Relaxed structures from a DFT study of SiCl2N(C(CH3)(NCH(CH3)2))(CH(CH3)2) adsorbed on Co/Si-terminated CoSi(100)

They can include metastable forms and reference structures, such as a clean host or a free molecule. Learned potentials proposed many of the starting structures, and made any amorphous part.

A slab (C8Cl2Co64H17N2Si65), relaxed in rev-vdW-DF2 with the first 64 atoms held:
158
Lattice="12.4992 0 0 0 12.4992 0 0 0 27.5" pbc="T T F"
Co 0 2.219 6
Co 6.25 2.219 6
Co 3.125 5.344 6
Co 9.374 5.344 6
Co 0 8.469 6
Co 6.25 8.469 6
Co 3.125 11.594 6
Co 9.374 11.594 6
Si 0.983 0 6.055
Si 7.232 0 6.055
Si 4.107 3.125 6.055
Si 10.357 3.125 6.055
Si 0.983 6.25 6.055
Si 7.232 6.25 6.055
Si 4.107 9.374 6.055
Si 10.357 9.374 6.055
Si 4.687 0.58 6.874
Si 10.937 0.58 6.874
Co 2.468 1.562 6.929
Co 8.718 1.562 6.929
Si 1.562 3.704 6.874
Si 7.812 3.704 6.874
Co 5.593 4.687 6.929
Co 11.842 4.687 6.929
Si 4.687 6.829 6.874
Si 10.937 6.829 6.874
Co 2.468 7.812 6.929
Co 8.718 7.812 6.929
Si 1.562 9.954 6.874
Si 7.812 9.954 6.874
Co 5.593 10.937 6.929
Co 11.842 10.937 6.929
Co 4.687 2.468 8.21
Co 10.937 2.468 8.21
Co 1.562 5.593 8.21
Co 7.812 5.593 8.21
Co 4.687 8.718 8.21
Co 10.937 8.718 8.21
Co 1.562 11.842 8.21
Co 7.812 11.842 8.21
Si 0.58 1.562 8.264
Si 6.829 1.562 8.264
Si 3.704 4.687 8.264
Si 9.954 4.687 8.264
Si 0.58 7.812 8.264
Si 6.829 7.812 8.264
Si 3.704 10.937 8.264
Si 9.954 10.937 8.264
Co 5.344 0 9.138
Co 11.594 0 9.138
Si 3.125 0.983 9.084
Si 9.374 0.983 9.084
Co 2.219 3.125 9.138
Co 8.469 3.125 9.138
Si 0 4.107 9.084
Si 6.25 4.107 9.084
Co 5.344 6.25 9.138
Co 11.594 6.25 9.138
Si 3.125 7.232 9.084
Si 9.374 7.232 9.084
Co 2.219 9.374 9.138
Co 8.469 9.374 9.138
Si 0 10.357 9.084
Si 6.25 10.357 9.084
Co 0.013 2.214 10.427
Co 6.262 2.226 10.42
Co 3.141 5.341 10.426
Co 9.391 5.342 10.418
Co 0.011 8.465 10.425
Co 6.262 8.46 10.429
Co 3.138 11.594 10.427
Co 9.382 11.598 10.43
Si 0.982 0.001 10.494
Si 7.234 0 10.497
Si 4.117 3.13 10.497
Si 10.356 3.126 10.493
Si 0.985 6.246 10.491
Si 7.234 6.242 10.485
Si 4.109 9.373 10.484
Si 10.356 9.371 10.494
Si 4.7 0.579 11.3
Si 10.942 0.562 11.31
Co 2.493 1.543 11.312
Co 8.724 1.549 11.336
Si 1.568 3.695 11.303
Si 7.82 3.692 11.3
Co 5.603 4.685 11.349
Co 11.864 4.661 11.308
Si 4.71 6.812 11.332
Si 10.945 6.817 11.298
Co 2.481 7.787 11.303
Co 8.733 7.781 11.304
Si 1.567 9.944 11.302
Si 7.815 9.942 11.304
Co 5.607 10.913 11.304
Co 11.855 10.904 11.314
Co 4.755 2.5 12.623
Co 10.988 2.481 12.6
Co 1.619 5.615 12.614
Co 7.842 5.575 12.588
Co 4.722 8.736 12.599
Co 10.976 8.73 12.614
Co 1.605 11.861 12.61
Co 7.859 11.857 12.622
Si 0.608 1.544 12.841
Si 3.741 4.671 12.817
Si 6.842 7.757 12.796
Si 3.738 10.921 12.847
Si 6.869 1.547 12.857
Si 9.981 4.657 12.857
Si 0.605 7.797 12.851
Si 9.976 10.905 12.856
Si 3.223 0.936 13.449
Co 2.213 3.075 13.412
Co 11.585 6.195 13.4
Si 3.199 7.2 13.445
Si 9.459 7.16 13.448
Co 2.216 9.326 13.409
Co 8.439 9.298 13.411
Co 11.585 12.439 13.414
Co 5.34 12.453 13.402
Si 9.478 0.947 13.505
Co 8.502 3.031 13.468
Si 0.094 4.072 13.47
Si 0.097 10.313 13.475
Si 6.332 10.319 13.456
Si 6.346 4.056 13.598
Co 5.372 6.146 13.579
H 5.198 2.216 15.187
H 5.113 8.158 15.26
H 3.652 4.288 15.518
N 5.651 6.201 15.542
Si 8.211 3.515 15.55
N 6.284 3.932 15.676
H 7.495 8.149 15.919
H 3.095 2.701 16.093
C 5.236 2.862 16.081
C 5.413 7.562 16.134
C 3.851 3.49 16.247
C 6.017 5.208 16.294
Cl 9.01 5.338 16.315
H 3.353 7.085 16.64
C 6.682 8.238 16.657
H 6.468 9.311 16.788
H 6.4 1.291 17.068
C 4.219 7.599 17.087
Cl 8.768 2.271 17.162
H 3.932 8.649 17.249
C 5.553 1.954 17.265
H 3.692 3.894 17.258
H 4.664 1.324 17.423
H 7.051 7.853 17.617
C 6.161 5.215 17.791
H 6.927 4.493 18.099
H 4.422 7.151 18.068
H 5.743 2.5 18.199
H 6.436 6.195 18.181
H 5.21 4.918 18.261

A slab (C8Cl2Co64H17N2Si65), relaxed in rev-vdW-DF2 with the first 64 atoms held:
158
Lattice="12.4992 0 0 0 12.4992 0 0 0 27.5" pbc="T T F"
Co 0 2.219 6
Co 6.25 2.219 6
Co 3.125 5.344 6
Co 9.374 5.344 6
Co 0 8.469 6
Co 6.25 8.469 6
Co 3.125 11.594 6
Co 9.374 11.594 6
Si 0.983 0 6.055
Si 7.232 0 6.055
Si 4.107 3.125 6.055
Si 10.357 3.125 6.055
Si 0.983 6.25 6.055
Si 7.232 6.25 6.055
Si 4.107 9.374 6.055
Si 10.357 9.374 6.055
Si 4.687 0.58 6.874
Si 10.937 0.58 6.874
Co 2.468 1.562 6.929
Co 8.718 1.562 6.929
Si 1.562 3.704 6.874
Si 7.812 3.704 6.874
Co 5.593 4.687 6.929
Co 11.842 4.687 6.929
Si 4.687 6.829 6.874
Si 10.937 6.829 6.874
Co 2.468 7.812 6.929
Co 8.718 7.812 6.929
Si 1.562 9.954 6.874
Si 7.812 9.954 6.874
Co 5.593 10.937 6.929
Co 11.842 10.937 6.929
Co 4.687 2.468 8.21
Co 10.937 2.468 8.21
Co 1.562 5.593 8.21
Co 7.812 5.593 8.21
Co 4.687 8.718 8.21
Co 10.937 8.718 8.21
Co 1.562 11.842 8.21
Co 7.812 11.842 8.21
Si 0.58 1.562 8.264
Si 6.829 1.562 8.264
Si 3.704 4.687 8.264
Si 9.954 4.687 8.264
Si 0.58 7.812 8.264
Si 6.829 7.812 8.264
Si 3.704 10.937 8.264
Si 9.954 10.937 8.264
Co 5.344 0 9.138
Co 11.594 0 9.138
Si 3.125 0.983 9.084
Si 9.374 0.983 9.084
Co 2.219 3.125 9.138
Co 8.469 3.125 9.138
Si 0 4.107 9.084
Si 6.25 4.107 9.084
Co 5.344 6.25 9.138
Co 11.594 6.25 9.138
Si 3.125 7.232 9.084
Si 9.374 7.232 9.084
Co 2.219 9.374 9.138
Co 8.469 9.374 9.138
Si 0 10.357 9.084
Si 6.25 10.357 9.084
Co 0.009 2.213 10.43
Co 6.257 2.224 10.41
Co 3.134 5.346 10.423
Co 9.386 5.337 10.42
Co 0.013 8.465 10.427
Co 6.264 8.466 10.431
Co 3.143 11.595 10.429
Co 9.399 11.591 10.416
Si 4.107 3.135 10.477
Si 10.356 3.128 10.498
Si 0.979 6.248 10.494
Si 7.233 6.235 10.495
Si 4.112 9.384 10.496
Si 10.361 9.365 10.493
Si 0.986 12.495 10.499
Si 7.243 12.488 10.467
Si 4.692 0.57 11.324
Si 10.951 0.562 11.307
Co 2.485 1.538 11.315
Co 8.739 1.54 11.309
Si 1.56 3.695 11.301
Si 7.824 3.688 11.303
Co 5.595 4.694 11.331
Co 11.851 4.657 11.321
Si 4.704 6.822 11.33
Si 10.94 6.806 11.306
Co 2.482 7.789 11.309
Co 8.735 7.767 11.312
Si 1.575 9.946 11.305
Si 7.826 9.932 11.299
Co 5.601 10.944 11.338
Co 11.866 10.902 11.314
Co 4.715 2.503 12.581
Co 10.966 2.479 12.617
Co 7.829 5.543 12.618
Co 1.609 5.617 12.612
Co 4.726 8.745 12.608
Co 10.979 8.726 12.613
Co 7.88 11.848 12.567
Co 1.631 11.863 12.622
Si 6.829 1.544 12.68
Si 0.604 1.547 12.848
Si 3.728 4.681 12.8
Si 6.846 7.753 12.783
Si 9.983 10.902 12.848
Si 9.952 4.625 12.929
Si 0.608 7.796 12.858
Si 3.771 10.943 12.912
Co 2.205 3.08 13.41
Co 11.576 6.189 13.41
Co 2.225 9.332 13.408
Co 8.447 9.299 13.405
Co 11.593 12.435 13.41
Si 9.476 0.915 13.483
Si 3.228 0.963 13.473
Co 8.404 2.967 13.509
Si 0.088 4.071 13.478
Si 3.211 7.205 13.453
Si 9.461 7.155 13.46
Si 0.108 10.314 13.473
Si 6.35 10.322 13.461
Co 5.406 12.479 13.525
Si 6.246 4.026 13.559
Co 5.366 6.146 13.573
H 5.542 8.168 15.202
H 3.459 4.752 15.39
Si 7.557 2.609 15.462
N 5.833 6.162 15.503
H 4.513 2.428 15.596
Cl 6.403 0.66 15.667
N 6.066 3.817 15.695
H 7.95 7.815 16.005
C 5.783 7.552 16.081
C 6.256 5.161 16.216
C 4.765 3.232 16.303
C 3.604 4.22 16.337
H 2.686 3.648 16.546
H 3.658 7.41 16.524
C 7.096 8.116 16.632
H 7.034 9.215 16.587
C 4.59 7.715 17.024
H 3.72 4.964 17.138
Cl 8.602 2.457 17.287
H 4.497 8.78 17.287
H 7.925 5.564 17.49
C 6.867 5.269 17.584
C 4.936 2.642 17.708
H 7.305 7.84 17.673
H 5.859 2.069 17.841
H 4.095 1.955 17.886
H 4.688 7.144 17.958
H 6.851 4.307 18.098
H 6.362 6.018 18.201
H 4.888 3.424 18.48

A slab (C8Cl2Co64H17N2Si65), relaxed in rev-vdW-DF2 with the first 64 atoms held:
158
Lattice="12.4992 0 0 0 12.4992 0 0 0 27.5" pbc="T T F"
Co 0 2.219 6
Co 6.25 2.219 6
Co 3.125 5.344 6
Co 9.374 5.344 6
Co 0 8.469 6
Co 6.25 8.469 6
Co 3.125 11.594 6
Co 9.374 11.594 6
Si 0.983 0 6.055
Si 7.232 0 6.055
Si 4.107 3.125 6.055
Si 10.357 3.125 6.055
Si 0.983 6.25 6.055
Si 7.232 6.25 6.055
Si 4.107 9.374 6.055
Si 10.357 9.374 6.055
Si 4.687 0.58 6.874
Si 10.937 0.58 6.874
Co 2.468 1.562 6.929
Co 8.718 1.562 6.929
Si 1.562 3.704 6.874
Si 7.812 3.704 6.874
Co 5.593 4.687 6.929
Co 11.842 4.687 6.929
Si 4.687 6.829 6.874
Si 10.937 6.829 6.874
Co 2.468 7.812 6.929
Co 8.718 7.812 6.929
Si 1.562 9.954 6.874
Si 7.812 9.954 6.874
Co 5.593 10.937 6.929
Co 11.842 10.937 6.929
Co 4.687 2.468 8.21
Co 10.937 2.468 8.21
Co 1.562 5.593 8.21
Co 7.812 5.593 8.21
Co 4.687 8.718 8.21
Co 10.937 8.718 8.21
Co 1.562 11.842 8.21
Co 7.812 11.842 8.21
Si 0.58 1.562 8.264
Si 6.829 1.562 8.264
Si 3.704 4.687 8.264
Si 9.954 4.687 8.264
Si 0.58 7.812 8.264
Si 6.829 7.812 8.264
Si 3.704 10.937 8.264
Si 9.954 10.937 8.264
Co 5.344 0 9.138
Co 11.594 0 9.138
Si 3.125 0.983 9.084
Si 9.374 0.983 9.084
Co 2.219 3.125 9.138
Co 8.469 3.125 9.138
Si 0 4.107 9.084
Si 6.25 4.107 9.084
Co 5.344 6.25 9.138
Co 11.594 6.25 9.138
Si 3.125 7.232 9.084
Si 9.374 7.232 9.084
Co 2.219 9.374 9.138
Co 8.469 9.374 9.138
Si 0 10.357 9.084
Si 6.25 10.357 9.084
Co 0.01 2.214 10.423
Co 6.256 2.219 10.423
Co 3.136 5.337 10.431
Co 9.384 5.343 10.424
Co 0.016 8.47 10.429
Co 6.258 8.474 10.43
Co 3.138 11.592 10.42
Co 9.392 11.588 10.42
Si 7.229 0.002 10.482
Si 4.102 3.109 10.507
Si 10.356 3.128 10.486
Si 0.984 6.25 10.494
Si 7.229 6.248 10.494
Si 4.109 9.376 10.5
Si 10.36 9.375 10.492
Si 0.994 12.492 10.498
Si 4.691 0.566 11.31
Si 10.938 0.572 11.292
Co 2.494 1.516 11.339
Co 8.731 1.538 11.297
Si 1.575 3.692 11.299
Si 7.815 3.697 11.295
Co 5.602 4.657 11.313
Co 11.857 4.664 11.306
Si 4.69 6.822 11.306
Si 10.944 6.821 11.302
Co 2.486 7.789 11.313
Co 8.733 7.78 11.312
Si 7.821 9.934 11.304
Si 1.581 9.956 11.305
Co 5.598 10.925 11.335
Co 11.872 10.917 11.31
Co 4.706 2.448 12.63
Co 10.972 2.495 12.602
Co 1.608 5.619 12.614
Co 7.854 5.61 12.613
Co 4.738 8.744 12.625
Co 10.982 8.741 12.61
Co 1.639 11.875 12.637
Co 7.869 11.851 12.57
Si 6.854 1.537 12.832
Si 0.589 1.553 12.758
Si 0.613 7.797 12.846
Si 9.985 10.92 12.839
Si 3.731 4.649 12.851
Si 9.979 4.672 12.85
Si 6.859 7.794 12.852
Si 3.746 10.938 12.893
Co 2.206 3.059 13.385
Co 8.453 3.071 13.393
Si 6.337 4.046 13.447
Co 5.334 6.193 13.403
Co 11.59 6.2 13.405
Co 2.216 9.329 13.408
Co 8.467 9.318 13.414
Co 11.58 12.457 13.398
Si 9.462 0.944 13.453
Si 0.095 4.069 13.454
Si 3.223 7.198 13.471
Si 9.475 7.191 13.473
Si 0.095 10.314 13.451
Si 6.362 10.324 13.497
Co 5.418 12.408 13.471
Si 3.303 0.899 13.738
H 1.125 12.486 14.953
Si 5.676 0.222 15.602
N 2.78 0.976 15.599
H 4.499 4.28 15.824
C 1.454 0.369 15.934
H 0.405 2.296 15.902
H 11.87 0.871 16.091
Cl 7.679 0.49 16.287
H 6.547 2.832 16.329
H 2.263 10.894 16.344
C 0.336 1.314 16.393
N 4.848 1.693 16.381
C 3.513 1.615 16.527
C 4.981 4.184 16.809
C 1.595 11.63 16.814
H 5.754 4.964 16.876
H 0.602 11.169 16.932
C 5.65 2.815 16.968
Cl 5.06 11.21 16.965
H 0.301 1.461 17.481
H 2.141 2.985 17.484
H 4.234 4.397 17.584
C 2.849 2.188 17.748
H 1.991 11.85 17.816
H 2.286 1.394 18.255
C 6.138 2.566 18.401
H 6.509 1.542 18.526
H 3.583 2.571 18.456
H 6.968 3.256 18.617
H 5.357 2.75 19.153

A slab (C8Cl2Co64H17N2Si65), relaxed in rev-vdW-DF2 with the first 64 atoms held:
158
Lattice="12.4992 0 0 0 12.4992 0 0 0 27.5" pbc="T T F"
Co 0 2.219 6
Co 6.25 2.219 6
Co 3.125 5.344 6
Co 9.374 5.344 6
Co 0 8.469 6
Co 6.25 8.469 6
Co 3.125 11.594 6
Co 9.374 11.594 6
Si 0.983 0 6.055
Si 7.232 0 6.055
Si 4.107 3.125 6.055
Si 10.357 3.125 6.055
Si 0.983 6.25 6.055
Si 7.232 6.25 6.055
Si 4.107 9.374 6.055
Si 10.357 9.374 6.055
Si 4.687 0.58 6.874
Si 10.937 0.58 6.874
Co 2.468 1.562 6.929
Co 8.718 1.562 6.929
Si 1.562 3.704 6.874
Si 7.812 3.704 6.874
Co 5.593 4.687 6.929
Co 11.842 4.687 6.929
Si 4.687 6.829 6.874
Si 10.937 6.829 6.874
Co 2.468 7.812 6.929
Co 8.718 7.812 6.929
Si 1.562 9.954 6.874
Si 7.812 9.954 6.874
Co 5.593 10.937 6.929
Co 11.842 10.937 6.929
Co 4.687 2.468 8.21
Co 10.937 2.468 8.21
Co 1.562 5.593 8.21
Co 7.812 5.593 8.21
Co 4.687 8.718 8.21
Co 10.937 8.718 8.21
Co 1.562 11.842 8.21
Co 7.812 11.842 8.21
Si 0.58 1.562 8.264
Si 6.829 1.562 8.264
Si 3.704 4.687 8.264
Si 9.954 4.687 8.264
Si 0.58 7.812 8.264
Si 6.829 7.812 8.264
Si 3.704 10.937 8.264
Si 9.954 10.937 8.264
Co 5.344 0 9.138
Co 11.594 0 9.138
Si 3.125 0.983 9.084
Si 9.374 0.983 9.084
Co 2.219 3.125 9.138
Co 8.469 3.125 9.138
Si 0 4.107 9.084
Si 6.25 4.107 9.084
Co 5.344 6.25 9.138
Co 11.594 6.25 9.138
Si 3.125 7.232 9.084
Si 9.374 7.232 9.084
Co 2.219 9.374 9.138
Co 8.469 9.374 9.138
Si 0 10.357 9.084
Si 6.25 10.357 9.084
Co 0.009 2.213 10.43
Co 6.257 2.224 10.41
Co 3.135 5.346 10.424
Co 9.386 5.337 10.42
Co 0.014 8.465 10.427
Co 6.264 8.466 10.431
Co 3.143 11.595 10.429
Co 9.4 11.591 10.416
Si 4.108 3.135 10.477
Si 10.356 3.128 10.498
Si 0.979 6.248 10.495
Si 7.234 6.234 10.495
Si 4.112 9.384 10.496
Si 10.361 9.365 10.493
Si 0.986 12.495 10.499
Si 7.243 12.488 10.466
Si 4.692 0.57 11.323
Si 10.951 0.562 11.307
Co 2.485 1.538 11.315
Co 8.739 1.54 11.309
Si 1.56 3.695 11.301
Si 7.824 3.688 11.304
Co 5.595 4.694 11.332
Co 11.851 4.657 11.321
Si 4.705 6.821 11.331
Si 10.941 6.806 11.306
Co 2.483 7.789 11.309
Co 8.736 7.767 11.311
Si 1.575 9.946 11.305
Si 7.826 9.933 11.299
Co 5.602 10.944 11.338
Co 11.867 10.902 11.314
Co 4.715 2.503 12.581
Co 10.967 2.479 12.618
Co 7.83 5.543 12.618
Co 1.611 5.617 12.613
Co 4.727 8.745 12.608
Co 10.98 8.726 12.613
Co 7.88 11.848 12.567
Co 1.631 11.863 12.622
Si 6.829 1.543 12.68
Si 0.604 1.547 12.848
Si 3.729 4.681 12.801
Si 6.847 7.754 12.781
Si 9.984 10.902 12.847
Si 9.953 4.624 12.929
Si 0.609 7.796 12.858
Si 3.771 10.943 12.911
Co 2.206 3.08 13.41
Co 11.576 6.189 13.41
Co 2.226 9.332 13.408
Co 8.449 9.299 13.404
Co 11.594 12.435 13.41
Si 9.477 0.915 13.482
Si 3.228 0.963 13.472
Co 8.403 2.966 13.51
Si 0.089 4.071 13.478
Si 3.214 7.205 13.456
Si 9.462 7.155 13.458
Si 0.108 10.314 13.473
Si 6.351 10.321 13.461
Co 5.407 12.479 13.524
Si 6.246 4.025 13.558
Co 5.369 6.147 13.575
H 5.597 8.17 15.2
H 3.468 4.772 15.395
Si 7.553 2.604 15.462
N 5.85 6.16 15.505
H 4.501 2.438 15.588
Cl 6.396 0.657 15.664
N 6.065 3.814 15.695
H 8 7.754 16.02
C 5.825 7.551 16.08
C 6.262 5.155 16.218
C 4.759 3.235 16.301
C 3.608 4.234 16.339
H 2.684 3.671 16.547
H 3.698 7.45 16.521
C 7.148 8.089 16.633
H 7.118 9.188 16.569
C 4.635 7.74 17.02
H 3.732 4.974 17.144
Cl 8.596 2.448 17.288
H 4.561 8.807 17.28
H 7.932 5.534 17.501
C 6.869 5.256 17.588
C 4.924 2.635 17.703
H 7.34 7.825 17.68
H 5.845 2.059 17.835
H 4.08 1.949 17.872
H 4.721 7.17 17.957
H 6.833 4.296 18.104
H 6.372 6.015 18.202
H 4.874 3.412 18.48
